Relaxed point defects in AgMg4V3O12 (I-42d)

Each is one defect in a periodic cell, named by the atoms that it adds and removes. Nearby atoms may have rearranged, and its site needn't be the most stable one. Unless it was free, the lattice is the bulk crystal's, which may come from another functional.

One O vacancy (Ag4Mg16O47V12, charge +2), loosely relaxed in r2SCAN:
79
Lattice="-6.8796 -6.8796 0 6.8796 -6.8796 0 3.4398 -3.4398 9.6842" pbc="T T T"
Ag 3.452 -10.304 0.023
V 0.118 -6.812 0.04
Ag 3.374 -3.404 0.03
Mg -0.133 -10.497 0.336
Mg 0.051 -3.39 0.455
O -0.376 -1.404 0.804
O 0.484 -12.308 0.928
O 0.532 -5.415 0.892
O 0.169 -8.375 1.067
O -3.298 -8.182 1.184
O 3.35 -8.246 1.189
O -3.501 -5.498 1.242
O 3.401 -5.528 1.16
O -1.476 -10.588 1.879
O -1.488 -3.705 1.869
V 1.827 -8.435 1.99
O 1.538 -3.086 1.972
Mg 5.24 -8.556 2.269
V -4.432 -8.57 2.448
V -2.315 -5.12 2.445
V 4.517 -5.132 2.411
Mg 1.711 -12.075 2.518
O 1.831 -9.994 2.53
Mg -1.622 -8.613 2.464
Mg 1.711 -5.056 2.526
O -1.412 -6.574 2.77
O 5.315 -6.603 2.877
O 1.519 -14.084 2.957
O 1.724 -7.153 3.138
O -3.325 -8.953 3.715
O 3.431 -4.735 3.687
O 3.565 -11.588 3.803
O 0.357 -11.767 3.973
O 6.265 -8.899 3.979
O -0.34 -8.848 3.964
O 0.335 -4.859 3.964
Mg 0.007 -6.857 4.448
Mg 6.831 -6.898 4.358
Ag 3.417 -7.039 4.737
V 0.043 -10.304 4.831
V 6.828 -10.298 4.842
Ag -3.408 -6.86 4.854
Mg -3.42 -10.304 5.327
Mg 3.461 -10.472 5.543
O 1.419 -2.985 5.631
O -1.383 -10.649 5.72
O 1.484 -9.956 5.73
O 5.487 -10.747 5.814
O 5.477 -6.775 5.943
O 1.321 -13.773 5.968
O 1.363 -6.926 6.028
O -1.314 -6.832 6.052
O 3.736 -8.807 6.748
O -3.119 -8.795 6.79
O 3.145 -4.937 6.787
O 3.182 -11.89 6.915
Mg -1.705 -11.937 7.243
Mg 8.598 -8.642 7.203
V 5.156 -7.903 7.217
V 1.687 -12.699 7.265
Mg 5.232 -12.023 7.331
Mg 1.73 -8.666 7.282
V -1.699 -7.953 7.305
V 1.759 -5.833 7.301
O 6.581 -8.764 7.682
O 0.31 -11.791 7.773
O 7.233 -11.827 7.834
O -0.259 -8.791 7.813
O 2.017 -13.836 8.523
O 2.144 -6.971 8.55
O 4.795 -6.813 8.505
O 4.767 -13.72 8.586
O -1.984 -10.671 8.801
O 4.923 -10.613 8.788
O 8.936 -9.811 8.827
O 2.088 -9.977 8.926
Mg 6.955 -10.239 9.171
Mg -0.005 -10.294 9.266
V 3.483 -17.146 9.678

One O vacancy (Ag4Mg16O47V12, charge +1, atomic moments summing to 0.9 μB), loosely relaxed in r2SCAN:
79
Lattice="-6.8796 -6.8796 0 6.8796 -6.8796 0 3.4398 -3.4398 9.6842" pbc="T T T"
Ag 3.461 -10.281 0.032
V 0.108 -6.8 0.027
Ag 3.413 -3.419 0.031
Mg 0.019 -10.445 0.484
Mg 0.054 -3.405 0.466
O -0.36 -1.433 0.814
O 0.417 -12.392 0.915
O 0.525 -5.382 0.87
O 0.001 -8.246 1.097
O -3.298 -8.187 1.19
O 3.441 -8.221 1.246
O -3.484 -5.531 1.24
O 3.416 -5.51 1.166
O -1.471 -10.584 1.928
O 1.562 -10.147 1.926
O -1.487 -3.711 1.884
V 1.808 -8.428 1.957
O 1.555 -3.086 1.989
Mg 5.219 -8.535 2.267
V 4.52 -5.122 2.431
Mg 1.68 -12.063 2.469
V -4.42 -8.571 2.463
Mg -1.606 -8.575 2.458
V -2.36 -5.087 2.467
Mg 1.707 -5.086 2.508
O 5.334 -6.58 2.92
O -1.491 -6.531 2.913
O 1.541 -14.074 2.982
O 1.666 -7.099 3.125
O -3.308 -8.947 3.725
O 3.424 -4.726 3.699
O 3.458 -11.46 3.753
O -0.291 -8.867 3.94
O 0.409 -11.762 4.003
O 6.279 -8.891 3.973
O 0.35 -4.83 3.97
Mg 6.854 -6.896 4.376
Mg 0.034 -6.849 4.428
Ag 3.403 -7.062 4.685
Ag 3.468 -13.687 4.846
V 0.058 -10.303 4.841
V 6.831 -10.287 4.847
Mg -3.423 -10.3 5.329
Mg 3.455 -10.458 5.554
O 1.418 -2.976 5.645
O -1.379 -10.646 5.719
O 1.495 -9.928 5.737
O 5.471 -10.747 5.799
O 5.486 -6.791 5.944
O 1.337 -13.808 6.028
O 1.378 -6.937 6.029
O -1.308 -6.842 6.027
O -3.124 -8.803 6.794
O 3.745 -8.809 6.782
O 3.157 -4.941 6.776
O 3.189 -11.895 6.905
Mg -1.692 -11.946 7.237
Mg 8.603 -8.664 7.241
V 5.167 -7.903 7.234
V 1.722 -12.731 7.319
Mg 5.236 -12.026 7.325
Mg 1.733 -8.66 7.302
V -1.694 -7.958 7.288
V 1.767 -5.835 7.293
O 6.578 -8.773 7.713
O 0.329 -11.818 7.783
O 7.233 -11.838 7.797
O -0.26 -8.803 7.802
O 4.809 -6.798 8.51
O 2.096 -13.827 8.596
O 4.783 -13.728 8.554
O 2.152 -6.961 8.552
O -1.966 -10.697 8.792
O 4.935 -10.665 8.814
O 8.908 -9.884 8.802
O 2.07 -9.959 8.911
Mg 6.953 -10.311 9.244
Mg 0.009 -10.301 9.261
V -3.409 -10.317 9.643

One Ag vacancy (Ag3Mg16O48V12, charge -1), loosely relaxed in r2SCAN:
79
Lattice="-6.8796 -6.8796 0 6.8796 -6.8796 0 3.4398 -3.4398 9.6842" pbc="T T T"
V -0.001 -6.881 0.004
Mg -0.059 -10.33 0.466
Mg 0.058 -3.433 0.464
O 0.397 -12.326 0.861
O -0.398 -8.31 0.877
O 0.396 -5.452 0.876
O -0.398 -1.437 0.859
O 3.498 -8.215 1.14
O -3.5 -5.548 1.142
O -3.376 -8.22 1.163
O 3.372 -5.544 1.166
O -1.519 -10.63 1.939
O 1.513 -10.018 1.925
O -1.514 -3.746 1.925
O 1.518 -3.134 1.94
Mg 1.649 -12.05 2.412
V -4.476 -8.61 2.404
Mg -1.682 -8.623 2.403
V 2.392 -8.604 2.411
Mg 5.23 -8.593 2.41
V -2.393 -5.16 2.411
V 4.475 -5.154 2.406
Mg 1.68 -5.141 2.402
O 1.515 -14.064 2.898
O 1.52 -7.189 2.904
O -1.521 -6.576 2.903
O 5.365 -6.579 2.895
O 3.376 -11.65 3.68
O -3.372 -8.987 3.695
O 3.502 -8.993 3.678
O 3.373 -4.776 3.698
O 0.403 -11.746 3.97
O -0.41 -8.889 3.962
O 6.475 -8.898 3.967
O 0.408 -4.876 3.962
Mg -0.001 -6.883 4.353
Mg 6.878 -6.882 4.356
Ag 3.421 -13.761 4.84
V -0.005 -10.317 4.84
Ag 3.454 -6.879 4.839
V 0.002 -3.447 4.838
Mg 3.439 -10.321 5.331
Mg 3.439 -3.441 5.313
O -1.431 -10.719 5.719
O 5.45 -10.736 5.705
O 1.428 -9.906 5.705
O 1.428 -3.043 5.717
O 1.326 -13.834 5.985
O 1.333 -6.938 5.994
O -1.334 -6.825 5.994
O 5.551 -6.813 5.983
O 3.135 -11.841 6.772
O -3.138 -8.804 6.78
O 3.743 -8.803 6.774
O 3.135 -4.958 6.782
V 1.709 -12.728 7.271
Mg -1.7 -11.997 7.276
Mg 5.149 -11.974 7.266
Mg 1.73 -8.667 7.266
Mg 8.577 -8.645 7.274
V -1.721 -7.932 7.267
V 5.169 -7.916 7.271
V 1.719 -5.831 7.266
O 0.309 -11.838 7.736
O 6.569 -8.805 7.737
O 7.182 -11.836 7.753
O -0.303 -8.807 7.751
O 2.101 -13.826 8.513
O 4.772 -13.702 8.535
O 2.106 -6.942 8.533
O 4.778 -6.813 8.511
O -2.01 -10.713 8.802
O 4.872 -10.721 8.817
O 2.006 -9.923 8.816
O 8.889 -9.926 8.804
Mg 0.009 -10.377 9.211
Mg 6.869 -10.264 9.213
Ag 0 -6.881 9.68
V 3.439 -3.441 9.675

One V vacancy (Ag4Mg16O48V11, charge -5), loosely relaxed in r2SCAN:
79
Lattice="-6.8796 -6.8796 0 6.8796 -6.8796 0 3.4398 -3.4398 9.6842" pbc="T T T"
Ag -3.429 -10.262 0.032
V -0.152 -6.877 0.306
Mg 0.132 -10.408 0.367
O -0.563 -8.594 0.547
Mg 0.078 -3.366 0.639
O -4.093 -5.341 0.787
O 0.547 -5.303 0.781
O -0.427 -1.383 0.845
O 0.166 -12.365 0.901
O -3.366 -8.083 1.138
O 3.388 -5.57 1.137
O 3.625 -8.273 1.179
Ag -2.491 -4.236 1.351
O 1.444 -9.946 1.936
O -1.554 -10.656 1.95
O 1.705 -3.094 1.962
Mg -1.535 -8.684 2.306
O -0.802 -6.885 2.297
Mg 1.752 -12.041 2.427
V 2.495 -8.674 2.406
Mg 1.596 -5.154 2.428
V 4.448 -5.161 2.433
V -4.383 -8.507 2.463
Mg 5.324 -8.518 2.536
O -0.893 -3.455 2.463
O 1.442 -14.113 2.919
O 1.725 -7.202 2.914
O 5.324 -6.542 2.978
Ag -2.373 -5.991 3.337
O 3.516 -9.086 3.736
O -3.25 -8.923 3.678
O 3.337 -4.751 3.692
O 0.255 -11.702 3.949
O 2.89 -11.846 3.996
O -0.382 -8.926 3.997
O 0.493 -5.012 4.048
Mg 0.09 -6.956 4.25
O 6.336 -8.642 4.254
Mg 0.073 -13.673 4.429
V -0.172 -3.457 4.584
V -0.049 -10.333 4.908
Ag 3.425 -6.914 4.854
Mg 3.334 -10.514 5.271
Mg 3.346 -3.387 5.273
O 1.303 -3.036 5.519
O 5.399 -10.798 5.623
O -1.528 -10.738 5.722
O 1.394 -9.98 5.794
O -1.364 -6.841 5.874
O 1.327 -7.015 6.013
O 1.275 -13.768 6.06
O 5.475 -6.744 6.061
O -3.232 -8.795 6.694
O 3.709 -8.804 6.818
O 3.046 -4.945 6.766
O 3.084 -11.841 6.944
Mg 8.5 -8.704 7.123
V -1.767 -7.924 7.124
Mg 5.08 -11.959 7.348
Mg -1.782 -11.944 7.288
Mg 1.689 -8.682 7.333
V 5.095 -7.892 7.302
V 1.637 -5.851 7.271
V 1.69 -12.745 7.366
O -0.35 -8.822 7.563
O 7.09 -11.867 7.75
O 6.48 -8.82 7.741
O 0.262 -11.831 7.832
O 4.754 -13.724 8.408
O 2.039 -13.986 8.53
O 2.081 -6.885 8.55
O 4.751 -6.756 8.572
O 8.764 -9.954 8.719
O -2.106 -10.652 8.752
O 4.774 -10.751 9.029
O 1.956 -9.808 8.995
Mg 6.779 -10.394 9.248
Mg -0.13 -10.14 9.247
V 10.206 -10.293 9.617

One V vacancy (Ag4Mg16O48V11, charge -4, atomic moments summing to 0.9 μB), loosely relaxed in r2SCAN:
79
Lattice="-6.8796 -6.8796 0 6.8796 -6.8796 0 3.4398 -3.4398 9.6842" pbc="T T T"
Ag -3.426 -10.273 0.03
Mg 0.128 -10.383 0.342
V -0.139 -6.867 0.287
O -0.528 -8.561 0.615
Mg 0.087 -3.347 0.619
O -4.066 -5.403 0.807
O 0.507 -5.309 0.815
O 0.207 -12.336 0.878
O -0.394 -1.354 0.851
O -3.373 -8.115 1.137
O 3.371 -5.57 1.146
O 3.627 -8.287 1.167
Ag -2.495 -4.357 1.386
O -1.557 -10.668 1.949
O 1.477 -9.967 1.908
O 1.671 -3.097 1.991
Mg -1.545 -8.701 2.338
Mg 1.695 -12.041 2.415
V 2.487 -8.669 2.393
O -0.877 -6.885 2.405
V 4.44 -5.164 2.439
Mg 1.6 -5.148 2.433
O -0.96 -3.453 2.359
V -4.394 -8.516 2.464
Mg 5.313 -8.509 2.505
O 1.468 -14.095 2.925
O 1.693 -7.201 2.876
O 5.328 -6.542 2.976
Ag -2.402 -5.931 3.38
O 3.509 -9.059 3.728
O -3.251 -8.906 3.684
O 3.329 -4.752 3.701
O 2.895 -11.782 3.971
O 0.279 -11.727 3.959
O -0.344 -8.961 3.988
O 0.471 -4.998 4.041
O 6.373 -8.681 4.198
Mg 0.108 -6.975 4.256
Mg 0.059 -13.693 4.426
V -0.14 -3.459 4.637
V -0.035 -10.355 4.914
Ag 3.414 -6.901 4.853
Mg 3.339 -10.451 5.296
Mg 3.36 -3.389 5.281
O 5.4 -10.784 5.641
O 1.306 -3.051 5.569
O -1.525 -10.747 5.713
O 1.397 -9.981 5.809
O -1.383 -6.87 5.792
O 1.287 -13.778 6.046
O 1.325 -7.007 6.034
O 5.479 -6.768 6.054
O -3.226 -8.797 6.704
O 3.705 -8.808 6.813
O 3.043 -4.952 6.782
O 3.087 -11.83 6.923
V -1.766 -7.912 7.093
Mg 8.511 -8.691 7.152
V 1.694 -12.738 7.34
Mg -1.784 -11.958 7.274
Mg 1.682 -8.674 7.333
V 5.097 -7.905 7.302
V 1.634 -5.848 7.296
Mg 5.075 -11.93 7.354
O -0.362 -8.812 7.565
O 7.086 -11.856 7.749
O 6.488 -8.824 7.746
O 0.263 -11.835 7.814
O 4.766 -13.697 8.373
O 2.053 -13.95 8.53
O 2.056 -6.885 8.587
O 4.75 -6.771 8.571
O -2.094 -10.663 8.737
O 8.774 -9.944 8.735
O 4.764 -10.719 9.014
O 1.957 -9.823 8.986
Mg -0.126 -10.198 9.213
Mg 6.796 -10.383 9.253
V 10.231 -10.277 9.611

One interstitial O atom (Ag4Mg16O49V12, charge -2), loosely relaxed in r2SCAN:
81
Lattice="-6.8796 -6.8796 0 6.8796 -6.8796 0 3.4398 -3.4398 9.6842" pbc="T T T"
Mg -0.191 -10.274 0.263
Mg 0.014 -3.463 0.481
O 0.287 -12.289 0.785
O -0.436 -8.259 0.846
O 0.46 -5.456 0.869
O -0.378 -1.452 0.882
O 3.534 -8.234 1.122
O -3.563 -5.513 1.072
O -3.425 -8.133 1.189
O 3.535 -5.623 1.242
O -1.73 -10.48 1.625
O 1.529 -9.96 1.883
O -1.541 -3.755 1.905
O 1.55 -3.145 1.886
Mg 1.495 -11.977 2.372
V -4.546 -8.555 2.416
Mg -1.705 -8.587 2.396
V 2.44 -8.602 2.407
Mg 5.274 -8.609 2.449
Mg 1.786 -5.163 2.391
V -2.484 -5.141 2.365
V 4.68 -5.114 2.463
O 1.458 -13.985 2.861
O 1.554 -7.193 2.901
O -1.593 -6.533 2.869
O 5.393 -6.654 2.983
O -0.22 -11.397 3.345
O 3.262 -11.626 3.606
O 3.583 -8.993 3.653
O -3.476 -8.949 3.703
O 3.509 -4.725 3.682
O 6.593 -8.959 3.949
O 0.448 -4.92 3.904
O -0.561 -8.833 4.001
Mg -0.016 -6.911 4.32
Mg 0.09 -13.808 4.469
V -0.057 -10.37 4.75
Ag 3.471 -6.874 4.809
V 0.031 -3.523 4.826
Ag 3.393 -13.704 4.864
Mg -3.42 -10.321 5.326
Mg 3.381 -10.327 5.266
O 0.822 -12.111 5.351
O 1.443 -9.702 5.458
O 5.428 -10.779 5.632
O -1.444 -10.703 5.729
O 1.428 -3.227 5.775
O 1.447 -14.256 5.928
O 1.331 -6.89 5.966
O 5.558 -6.882 6.032
O -1.362 -6.819 5.957
O 3.108 -11.804 6.726
O -3.089 -8.88 6.814
O 3.738 -8.829 6.76
O 3.184 -4.999 6.774
V 1.579 -12.669 6.895
Mg 5.104 -11.975 7.227
Mg 1.698 -8.669 7.155
V -1.721 -7.933 7.232
Mg -1.664 -11.991 7.254
Mg 8.616 -8.691 7.301
V 5.153 -7.976 7.294
V 1.722 -5.811 7.252
O -0.29 -8.787 7.727
O 0.283 -11.865 7.847
O 7.143 -11.878 7.758
O 6.54 -8.892 7.766
O 2.031 -13.823 8.317
O 4.741 -13.692 8.489
O 2.117 -6.933 8.501
O 4.778 -6.855 8.558
O -2.01 -10.727 8.817
O 4.861 -10.739 8.798
O 8.88 -10.043 8.76
O 2.012 -9.833 8.791
Mg 0.02 -10.335 9.169
Mg 6.878 -10.341 9.229
Ag 0.065 -13.7 9.586
Ag 6.848 -13.75 9.628
V 3.432 -10.293 9.653
V 3.428 -3.467 9.663

One interstitial O atom (Ag4Mg16O49V12, charge -1, atomic moments summing to 0.9 μB), loosely relaxed in r2SCAN:
81
Lattice="-6.8796 -6.8796 0 6.8796 -6.8796 0 3.4398 -3.4398 9.6842" pbc="T T T"
Mg -0.073 -10.28 0.333
Mg 0.021 -3.466 0.466
O 0.3 -12.305 0.802
O -0.454 -8.261 0.848
O 0.436 -5.465 0.847
O -0.352 -1.454 0.897
O 3.526 -8.221 1.12
O -3.564 -5.509 1.067
O -3.478 -8.125 1.193
O 3.53 -5.612 1.247
O -1.746 -10.463 1.599
O 1.517 -9.96 1.862
O -1.544 -3.751 1.9
O 1.536 -3.154 1.904
Mg 1.497 -11.975 2.385
V -4.597 -8.565 2.443
Mg -1.721 -8.551 2.403
V 2.431 -8.597 2.398
Mg 5.269 -8.618 2.439
Mg 1.763 -5.172 2.377
V -2.491 -5.129 2.361
V 4.66 -5.138 2.465
O 1.441 -13.979 2.91
O 1.54 -7.196 2.895
O -1.602 -6.522 2.87
O 5.384 -6.656 2.99
O -0.237 -11.366 3.341
O 3.243 -11.613 3.598
O 3.575 -8.983 3.644
O -3.503 -8.966 3.703
O 3.513 -4.737 3.687
O 6.589 -8.961 3.945
O 0.45 -4.918 3.905
O -0.603 -8.798 4.015
Mg -0.013 -6.886 4.328
Mg 6.925 -6.966 4.467
V -0.09 -10.318 4.734
Ag 3.462 -6.891 4.832
Ag -3.424 -6.836 4.801
V 0.028 -3.525 4.826
Mg 3.401 -10.307 5.249
Mg 3.447 -3.45 5.339
O 0.756 -12.102 5.392
O 1.432 -9.717 5.43
O 5.425 -10.777 5.633
O -1.442 -10.696 5.741
O 1.419 -3.217 5.778
O 1.495 -14.266 5.928
O 1.325 -6.902 5.968
O 5.562 -6.904 6.039
O -1.363 -6.817 5.962
O 3.102 -11.856 6.676
V 1.579 -12.699 6.787
O -3.101 -8.873 6.813
O 3.741 -8.843 6.78
O 3.174 -5.003 6.763
Mg 1.705 -8.671 7.146
Mg 5.117 -11.986 7.218
V -1.721 -7.94 7.227
Mg -1.7 -12.02 7.253
Mg 8.613 -8.731 7.319
V 5.159 -7.984 7.321
V 1.717 -5.819 7.251
O -0.289 -8.804 7.7
O 7.143 -11.876 7.75
O 6.564 -8.863 7.801
O 0.254 -12.001 7.896
O 2.07 -13.871 8.371
O 4.759 -13.704 8.492
O 2.12 -6.937 8.5
O 4.809 -6.856 8.571
O 4.842 -10.754 8.784
O -2.008 -10.729 8.8
O 8.88 -10.064 8.78
O 1.983 -9.882 8.76
Mg -0.016 -10.287 9.155
Mg 6.865 -10.34 9.223
Ag 0.448 -13.344 9.59
V 3.412 -10.303 9.635
Ag -0.012 -6.86 9.623
V 3.437 -3.475 9.667

One interstitial Mg atom (Ag4Mg17O48V12, charge +2), loosely relaxed in r2SCAN:
81
Lattice="-6.8796 -6.8796 0 6.8796 -6.8796 0 3.4398 -3.4398 9.6842" pbc="T T T"
V -0.001 -6.893 0.027
V 6.879 -6.897 0.029
Ag -2.705 -2.772 0.027
Mg 2.242 -11.368 0.086
Mg -0.193 -10.266 0.491
Mg 0.096 -3.466 0.476
O 0.549 -12.257 0.793
O -0.423 -8.306 0.922
O 0.395 -5.451 0.879
O -0.437 -1.463 0.868
O -3.387 -8.256 1.179
O 3.477 -8.059 1.231
O -3.494 -5.597 1.152
O 3.357 -5.494 1.163
O 1.644 -10.116 1.69
O -1.556 -3.742 1.948
O -1.52 -10.627 1.978
O 1.496 -3.138 1.969
V -4.508 -8.609 2.45
V 2.344 -8.616 2.398
V -2.402 -5.169 2.45
Mg 1.649 -5.158 2.436
V 4.471 -5.159 2.441
Mg -1.687 -8.604 2.464
Mg 5.241 -8.577 2.505
Mg 1.579 -12.067 2.591
O 1.471 -14.074 2.907
O 1.483 -7.208 2.877
O -1.531 -6.572 2.918
O 5.396 -6.562 2.863
O 3.342 -11.667 3.695
O -3.392 -8.98 3.714
O 3.421 -9.02 3.672
O 3.372 -4.802 3.722
O -0.336 -8.903 3.923
O 6.455 -8.889 4.017
O 0.378 -4.879 3.958
O 0.342 -11.757 4.066
Mg 0.006 -6.878 4.319
Mg 6.849 -6.902 4.407
Ag 3.388 -13.749 4.84
Ag 3.44 -6.925 4.812
V -0.017 -10.287 4.891
V 6.857 -10.344 4.856
Mg 3.417 -10.329 5.347
Mg 3.397 -3.441 5.299
O 5.416 -10.755 5.705
O 1.408 -3.074 5.726
O -1.457 -10.562 5.793
O 1.405 -9.89 5.768
O -1.332 -6.875 5.914
O 1.326 -6.945 5.938
O 1.311 -13.849 5.992
O 5.508 -6.789 5.98
O 3.133 -4.953 6.74
O 3.117 -11.859 6.768
O -3.199 -8.79 6.753
O 3.746 -8.814 6.782
V 1.697 -12.728 7.242
Mg -1.729 -11.969 7.23
V -1.767 -7.949 7.156
V 5.147 -7.915 7.246
V 1.734 -5.843 7.18
Mg 5.14 -11.961 7.268
Mg 1.725 -8.686 7.311
Mg 8.556 -8.679 7.253
O 0.279 -11.84 7.708
O 7.191 -11.826 7.683
O 6.558 -8.806 7.725
O -0.391 -8.711 7.996
O 4.72 -13.708 8.446
O 2.218 -7.017 8.415
O 2.055 -13.831 8.528
O 4.799 -6.806 8.525
O 4.87 -10.754 8.848
O -2.044 -10.749 8.825
O 2.012 -9.965 8.819
O 8.9 -9.912 8.854
Mg 0.081 -10.486 9.223
Mg 6.822 -10.21 9.199
Ag 6.85 -6.882 9.681

One interstitial Mg atom (Ag4Mg17O48V12, charge +1, atomic moments summing to 0.9 μB), loosely relaxed in r2SCAN:
81
Lattice="-6.8796 -6.8796 0 6.8796 -6.8796 0 3.4398 -3.4398 9.6842" pbc="T T T"
Mg 2.205 -11.442 0.04
V 0.034 -6.892 0.021
V 6.861 -6.902 0.022
Ag 3.413 -3.428 0.002
Mg -0.135 -10.25 0.42
Mg 0.078 -3.455 0.48
O 0.526 -12.293 0.821
O -0.367 -8.307 0.926
O 0.42 -5.441 0.867
O -0.441 -1.458 0.876
O -3.38 -8.226 1.16
O 3.454 -8.082 1.229
O -3.526 -5.589 1.199
O 3.351 -5.505 1.162
O 1.639 -10.138 1.723
O -1.509 -10.628 1.924
O -1.561 -3.745 1.94
O 1.511 -3.13 1.954
V -4.492 -8.597 2.434
Mg -1.664 -8.607 2.433
V 2.325 -8.626 2.409
Mg 1.646 -5.157 2.442
V 4.476 -5.147 2.424
Mg 5.209 -8.58 2.487
V -2.405 -5.169 2.466
Mg 1.6 -12.074 2.597
O 1.488 -14.078 2.935
O 1.487 -7.2 2.905
O -1.529 -6.582 2.898
O 5.379 -6.56 2.87
O 3.361 -11.683 3.735
O -3.371 -8.984 3.684
O 3.417 -9.031 3.674
O 3.385 -4.773 3.706
O -0.33 -8.905 3.912
O 0.356 -4.869 3.95
O 6.422 -8.882 4.006
O 0.345 -11.756 4.065
Mg -0.017 -6.863 4.355
Mg 6.846 -6.907 4.4
Ag 3.441 -6.915 4.802
V -0.008 -10.282 4.886
V 6.829 -10.335 4.852
Ag -3.412 -6.915 4.916
Mg 3.384 -3.416 5.31
Mg 3.422 -10.323 5.375
O 5.414 -10.736 5.738
O 1.38 -3.061 5.708
O -1.452 -10.539 5.789
O 1.405 -9.88 5.771
O 1.349 -6.947 5.941
O -1.291 -6.789 5.936
O 1.304 -13.838 5.977
O 5.505 -6.781 5.981
O 3.148 -4.947 6.717
O 3.104 -11.851 6.771
O -3.278 -8.829 6.758
O 3.732 -8.795 6.794
V -1.774 -8.026 7.093
V 1.69 -12.724 7.232
Mg -1.729 -11.957 7.224
V 1.751 -5.839 7.183
Mg 5.153 -12.06 7.271
Mg 1.673 -8.674 7.347
Mg 8.548 -8.679 7.254
V 5.14 -7.906 7.25
O 0.273 -11.832 7.701
O 7.224 -11.813 7.676
O 6.552 -8.791 7.736
O -0.302 -8.714 8.08
O 2.239 -6.989 8.425
O 2.034 -13.826 8.52
O 4.739 -13.711 8.493
O 4.8 -6.793 8.528
O -2.058 -10.753 8.815
O 4.885 -10.75 8.815
O 2.045 -9.985 8.823
O 8.871 -9.912 8.866
Mg 0.084 -10.438 9.185
Mg 6.821 -10.22 9.192
Ag 0.624 -6.288 9.679

One interstitial V atom (Ag4Mg16O48V13, charge +5), loosely relaxed in r2SCAN:
81
Lattice="-6.8796 -6.8796 0 6.8796 -6.8796 0 3.4398 -3.4398 9.6842" pbc="T T T"
Ag -3.421 -10.312 0.088
Ag 3.393 -10.318 0.103
Mg -0.052 -10.141 0.341
Mg -0.016 -3.53 0.41
O 0.801 -12.664 0.602
O -0.265 -1.425 0.663
O -0.664 -8.265 0.757
V -4.471 -6.936 0.879
O -3.301 -5.662 0.927
O 0.162 -5.482 0.902
O 3.497 -8.189 1.173
O 3.33 -5.531 1.321
O -3.593 -8.339 1.442
O -1.37 -10.719 1.87
O 1.426 -9.973 1.854
O 1.547 -3.305 1.889
O -1.502 -3.67 2.019
Mg 5.232 -8.526 2.316
Mg 1.576 -5.332 2.318
Mg -1.698 -8.646 2.389
V 2.376 -8.611 2.419
V -2.349 -5.113 2.428
Mg 1.274 -11.812 2.508
V 4.58 -5.183 2.487
O 1.589 -13.892 2.575
O 1.431 -7.264 2.936
O 5.501 -6.625 2.881
V 1.872 -1.958 2.87
O -1.575 -6.525 2.995
O 3.272 -11.634 3.508
O 3.484 -8.983 3.689
O 7.092 -8.887 3.83
O 3.737 -4.727 3.902
O -3.788 -9.082 3.979
O 0.459 -4.92 3.954
O -0.628 -8.894 4.054
O 0.293 -11.735 4.155
Mg -0.024 -6.9 4.432
Mg 6.805 -6.828 4.5
Ag -3.365 -6.926 4.773
Ag 3.394 -6.844 4.793
V 0.138 -3.546 4.865
V -0.102 -10.257 4.953
Mg 3.354 -10.311 5.271
O 5.497 -10.635 5.574
Mg -3.329 -10.339 5.58
O 1.304 -9.785 5.825
O 1.435 -14.079 5.863
O 5.485 -6.904 5.994
O -1.426 -6.697 5.961
O 1.473 -6.595 6.022
O 1.48 -3.437 5.951
O -1.353 -10.651 6.072
O 3.128 -11.872 6.619
O 3.742 -8.859 6.684
V 1.825 -12.914 7.093
O -3.117 -8.863 7.08
Mg 5.11 -11.83 7.244
Mg 1.867 -8.328 7.194
Mg 8.542 -8.751 7.295
V 5.155 -8.059 7.251
V -1.759 -7.759 7.286
Mg 5.201 -5.346 7.342
O 0.344 -12.156 7.448
V 1.676 -5.579 7.407
O 3.27 -4.632 7.528
O -0.226 -8.438 7.65
O 6.571 -8.912 7.715
Mg 0.235 -10.294 7.816
O 7.089 -11.769 7.905
O 2.095 -13.907 8.471
O 4.768 -13.521 8.535
O 1.988 -9.833 8.55
O 4.786 -6.97 8.553
O 2.027 -6.8 8.57
O 4.763 -10.636 8.828
O -1.431 -10.857 8.919
O 8.746 -9.798 9.059
Mg 6.715 -10.249 9.341
V 3.379 -3.589 9.25
V 3.268 -10.287 9.596
